Relaxed surfaces of HfMnO3 (P63cm)

Miller indices refer to the conventional cell with roughly a = 5.8 Å, c = 12.0 Å. A slab's termination, or an adsorbate's site, needn't be the most stable one. Unless it was free, the lattice is the bulk crystal's, which may come from another functional.

A (11-20) slab (24 Hf, 24 Mn and 72 O atoms, net moment 40 μB), relaxed in r2SCAN+U:
120
Lattice="10.1749 0 0 0 12.1158 0 0 0 26.2443" pbc="T T F"
O 10.171 2.03 7.636
Mn 3.404 0.034 7.788
Mn 6.773 0.031 7.791
O 3.492 2.179 7.812
O 6.673 2.182 7.81
O 3.261 10.049 7.807
O 6.921 10.044 7.807
Mn 10.17 11.953 7.84
O 0.005 9.901 7.941
O 1.715 6.926 8.492
O 8.472 6.927 8.492
O 5.083 5.19 8.564
Hf 5.083 3.214 8.715
O 1.705 0.42 8.819
O 8.462 0.422 8.81
Hf 1.648 2.515 8.805
Hf 8.517 2.518 8.802
Hf 1.744 8.905 8.759
Hf 8.441 8.9 8.759
O 5.095 11.727 8.841
Hf 5.093 9.652 8.867
O 10.171 3.848 9.425
Mn 3.376 6.035 9.404
Mn 6.789 6.035 9.392
Mn 0.014 6.117 9.381
O 3.698 8.256 9.586
O 6.486 8.252 9.589
O 3.087 3.818 9.828
O 7.079 3.821 9.827
O 0.006 8.304 9.973
O 5.083 2.17 10.45
O 1.961 9.911 10.591
O 8.224 9.911 10.593
O 1.431 2.099 10.804
O 8.733 2.097 10.8
Mn 1.725 12.019 10.807
Mn 8.458 12.016 10.803
O 5.093 9.992 10.941
Mn 5.082 12.105 10.858
O 10.164 5.496 11.489
O 3.38 6.574 11.511
O 6.805 6.571 11.519
Hf 3.357 2.721 11.649
Hf 6.806 2.72 11.647
Hf 10.168 3.44 11.627
Hf 3.414 8.661 11.631
Hf 6.772 8.66 11.634
O 3.371 0.616 11.736
O 6.799 0.615 11.732
Hf 0.005 9.4 11.68
O 0.007 11.454 11.735
O 5.08 3.826 12.355
Mn 1.688 6.018 12.528
Mn 5.094 5.955 12.487
Mn 8.481 6.018 12.548
O 1.53 8.245 12.505
O 8.656 8.247 12.508
O 1.848 3.857 12.717
O 8.313 3.851 12.716
O 5.091 8.195 12.842
O 10.168 2.137 13.402
O 3.236 9.915 13.528
O 6.946 9.909 13.528
O 3.555 2.187 13.739
O 6.603 2.189 13.737
Mn 3.396 12.075 13.716
Mn 6.778 12.076 13.697
Mn 10.166 12.013 13.758
O 0.004 9.884 13.889
O 5.077 5.396 14.509
O 1.713 6.674 14.509
O 8.461 6.673 14.513
Hf 1.671 2.603 14.613
Hf 8.487 2.602 14.61
Hf 5.079 3.342 14.564
Hf 1.727 8.779 14.596
Hf 8.454 8.778 14.597
Hf 5.091 9.498 14.617
O 1.704 0.516 14.733
O 8.454 0.513 14.725
O 5.095 11.554 14.755
O 10.166 3.935 15.304
Mn 0.002 6.047 15.386
Mn 3.36 5.961 15.437
Mn 6.801 5.958 15.442
O 3.653 8.157 15.44
O 6.526 8.155 15.445
O 3.124 3.853 15.653
O 7.035 3.853 15.652
O 0.002 8.227 15.795
O 5.078 2.246 16.271
O 1.997 9.876 16.416
O 8.181 9.878 16.418
O 1.386 2.198 16.659
O 8.773 2.194 16.655
O 5.088 9.906 16.819
Mn 1.708 12.093 16.841
Mn 5.07 0.059 16.863
Mn 8.47 12.093 16.852
Hf 10.166 3.594 17.377
O 10.164 5.669 17.403
O 3.38 6.478 17.425
O 6.798 6.479 17.434
Hf 3.436 8.572 17.439
Hf 6.742 8.576 17.442
Hf 3.341 2.847 17.485
Hf 6.818 2.842 17.486
Hf 0.001 9.272 17.53
O 0.002 11.248 17.68
O 3.37 0.868 17.752
O 6.788 0.869 17.753
O 5.08 3.843 18.304
O 1.823 3.992 18.437
O 8.338 3.986 18.437
Mn 5.089 5.895 18.404
O 1.592 8.237 18.432
O 8.586 8.24 18.434
Mn 1.68 6.092 18.456
Mn 8.486 6.089 18.453
O 5.088 8.088 18.608

A (0001) slab (6 Hf, 6 Mn and 18 O atoms, net moment 10 μB), relaxed in r2SCAN+U with the first 15 atoms held:
30
Lattice="5.8748 0 0 2.9374 5.0865 0 0 0 25.5362" pbc="T T F"
O 1.71 0 10.294
O 5.011 1.487 10.29
O 7.948 3.599 10.29
Hf 2.932 1.694 10.798
Hf 5.869 3.392 10.798
Hf 5.868 0 11.498
O 3.664 0 11.974
O 6.972 1.91 11.978
O 4.034 3.177 11.978
O 5.866 0 13.558
Mn 3.896 0 14.12
Mn 0.989 1.711 14.116
Mn 3.927 3.376 14.116
O 2.942 1.692 14.754
O 5.879 3.395 14.754
O 5.855 0 7.491
Mn 1.81 0 8.173
Mn 4.955 1.613 8.167
Mn 2.017 3.474 8.167
O 2.929 1.677 8.609
O 5.866 3.41 8.609
O 0.867 1.496 16.246
O 3.805 3.59 16.246
O 4.146 0 16.264
Hf 2.942 1.694 16.925
Hf 5.88 3.393 16.925
Hf 0.003 0 17.436
O 2.082 0 17.955
O 4.84 1.806 17.955
O 1.903 3.281 17.955

A (10-10) slab (18 Hf, 18 Mn and 54 O atoms, net moment 30 μB), relaxed in r2SCAN+U:
90
Lattice="5.8748 0 0 0 12.1158 0 0 0 28.9931" pbc="T T F"
O 5.677 0.691 7.568
O 4.375 3.962 7.553
O 0.197 6.749 7.568
O 1.5 10.02 7.553
Mn 1.693 0 7.723
Mn 4.181 6.058 7.723
O 1.987 2.257 7.865
O 3.887 8.315 7.865
Hf 5.812 2.664 7.96
Hf 0.063 8.722 7.96
Hf 2.916 3.355 9.291
O 2.951 5.437 9.278
Mn 0.974 6.001 9.335
Hf 2.959 9.413 9.291
O 2.924 11.494 9.278
Mn 4.901 12.059 9.335
O 4.616 2.142 9.5
O 0.734 3.865 9.505
O 1.258 8.2 9.5
O 5.141 9.922 9.505
O 2.106 2.177 10.877
O 3.768 8.235 10.877
O 0.017 0.558 11.065
Mn 3.894 5.979 11.077
O 5.857 6.616 11.065
Mn 1.981 12.036 11.077
Hf 0.019 2.671 11.181
Hf 5.856 8.729 11.181
O 4.066 3.874 11.351
O 1.809 9.932 11.351
O 1.113 3.841 12.611
O 4.762 9.899 12.611
O 2.946 0.563 12.784
Hf 2.961 2.67 12.789
Mn 0.972 5.983 12.762
O 2.929 6.621 12.784
Hf 2.914 8.728 12.789
Mn 4.903 12.041 12.762
O 5.036 2.136 13.027
O 0.839 8.194 13.027
O 1.739 2.162 14.497
Hf 0.018 3.379 14.497
O 3.696 3.84 14.497
O 5.873 5.437 14.497
Mn 3.887 5.998 14.497
O 4.136 8.22 14.497
Hf 5.857 9.436 14.497
O 2.179 9.898 14.497
O 0.002 11.495 14.497
Mn 1.988 12.055 14.497
O 5.036 2.136 15.966
O 0.839 8.194 15.966
O 2.946 0.563 16.209
Hf 2.961 2.67 16.204
Mn 0.972 5.983 16.231
O 2.929 6.621 16.209
Hf 2.914 8.728 16.204
Mn 4.903 12.041 16.231
O 1.113 3.841 16.382
O 4.762 9.899 16.382
O 4.066 3.874 17.642
O 1.809 9.932 17.642
Hf 0.019 2.671 17.813
Hf 5.856 8.729 17.813
O 0.017 0.558 17.928
Mn 3.894 5.979 17.916
O 5.857 6.616 17.928
Mn 1.981 12.036 17.916
O 2.106 2.177 18.116
O 3.768 8.235 18.116
O 4.616 2.142 19.493
O 0.734 3.865 19.489
O 1.258 8.2 19.493
O 5.141 9.922 19.489
Hf 2.916 3.355 19.702
O 2.951 5.437 19.715
Mn 0.974 6.001 19.658
Hf 2.959 9.413 19.702
O 2.924 11.494 19.715
Mn 4.901 12.059 19.658
Hf 5.812 2.664 21.033
Hf 0.063 8.722 21.033
O 1.987 2.257 21.128
O 3.887 8.315 21.128
Mn 1.693 0 21.27
Mn 4.181 6.058 21.27
O 5.677 0.691 21.425
O 4.375 3.962 21.44
O 0.197 6.749 21.425
O 1.5 10.02 21.44

A (11-21) slab (24 Hf, 24 Mn and 72 O atoms, net moment 40 μB), relaxed in r2SCAN+U with the first 44 atoms held:
120
Lattice="10.1749 0 0 5.0881 12.4666 0 0 0 27.6316" pbc="T T F"
O 10.178 7.026 11.569
Hf 3.385 1.227 11.935
Hf 6.778 1.226 11.937
Hf 10.168 1.906 12.101
O 10.166 3.908 12.588
O 8.269 8.522 12.563
O 12.088 8.518 12.563
O 5.081 2.201 12.925
O 3.392 5.073 12.86
O 6.788 5.071 12.866
O 5.092 8.435 12.925
Mn 5.085 10.566 13.208
Mn 8.461 10.572 13.183
Mn 11.888 10.576 13.181
O 1.903 2.114 13.286
O 8.259 2.11 13.284
Hf 3.395 7.115 13.357
Hf 6.788 7.115 13.358
O 10.169 0.328 13.485
Hf 10.18 7.795 13.522
Mn 5.087 4.226 13.648
Mn 8.46 4.222 13.677
Mn 11.886 4.22 13.674
O 3.594 0.244 13.835
O 6.566 0.247 13.838
O 10.182 9.798 14.006
O 8.693 6.423 14.072
O 11.665 6.419 14.073
O 6.78 10.958 14.298
O 13.559 10.959 14.291
O 5.09 6.334 14.423
Hf 1.69 0.534 14.791
Hf 8.472 0.535 14.789
Hf 5.08 1.214 14.956
O 5.078 3.216 15.442
O 7 7.826 15.418
O 13.356 7.83 15.418
O 8.479 4.381 15.714
O 11.875 4.38 15.72
O 10.167 1.509 15.779
O 10.179 7.743 15.779
Mn 6.8 9.884 16.036
Mn 13.548 9.88 16.037
Mn 10.172 9.874 16.063
Mn 5.106 12.434 7.57
O 10.18 1.963 7.915
O 3.416 2.304 8.216
O 6.757 2.3 8.214
O 6.783 12.412 8.561
O 13.585 12.409 8.554
Hf 1.705 1.901 9.143
Hf 8.47 1.893 9.136
Hf 5.087 2.632 9.248
O 5.081 4.546 9.728
O 8.477 6.026 9.844
O 11.884 6.03 9.842
O 6.91 9.088 9.815
O 13.448 9.102 9.825
O 10.18 9.073 10.004
O 10.168 2.926 10.206
Mn 6.835 11.207 10.181
Mn 13.521 11.21 10.198
Mn 10.167 11.123 10.343
Hf 8.445 7.875 10.514
Hf 11.913 7.882 10.517
O 5.081 0.977 10.585
Mn 6.836 4.974 10.646
Mn 10.192 5.035 10.558
O 3.075 2.831 10.721
O 7.088 2.829 10.719
Mn 3.327 4.976 10.656
Hf 5.094 8.556 10.764
O 8.682 0.847 11.029
O 1.48 0.855 11.03
O 5.104 10.539 11.204
O 3.655 7.085 11.31
O 6.529 7.08 11.312
O 8.495 11.571 11.421
O 11.834 11.569 11.429
Hf 8.454 6.417 16.128
Hf 11.901 6.418 16.13
O 3.172 1.398 16.173
O 6.987 1.401 16.173
O 10.165 12.058 16.346
Mn 3.36 3.523 16.376
Mn 6.807 3.52 16.376
Mn 10.176 3.557 16.364
Hf 5.09 7.167 16.362
O 6.541 11.996 16.714
O 13.796 11.997 16.709
O 6.565 5.641 16.849
O 5.089 9.126 16.774
O 3.612 5.648 16.851
O 10.176 5.64 17.251
O 8.497 10.361 17.58
O 11.844 10.365 17.567
Hf 6.815 -0.001 17.653
Hf 10.167 0.667 17.698
Hf 8.434 12.465 17.654
O 10.162 2.67 18.232
O 8.164 7.039 18.266
O 12.183 7.043 18.268
O 3.394 3.508 18.424
O 6.78 3.504 18.43
O 5.09 6.863 18.571
O 5.081 0.746 18.695
Mn 8.644 8.873 18.817
Mn 11.66 8.876 18.788
O 1.852 0.834 18.87
O 8.309 0.826 18.87
Hf 3.477 5.546 18.88
Hf 6.697 5.544 18.879
Hf 10.172 6.064 19.188
Mn 5.088 2.734 19.282
Mn 1.701 2.872 19.328
Mn 8.46 2.867 19.326
O 8.591 4.943 19.815
O 11.757 4.944 19.813
O 10.166 8.025 19.802
O 5.086 4.762 19.978
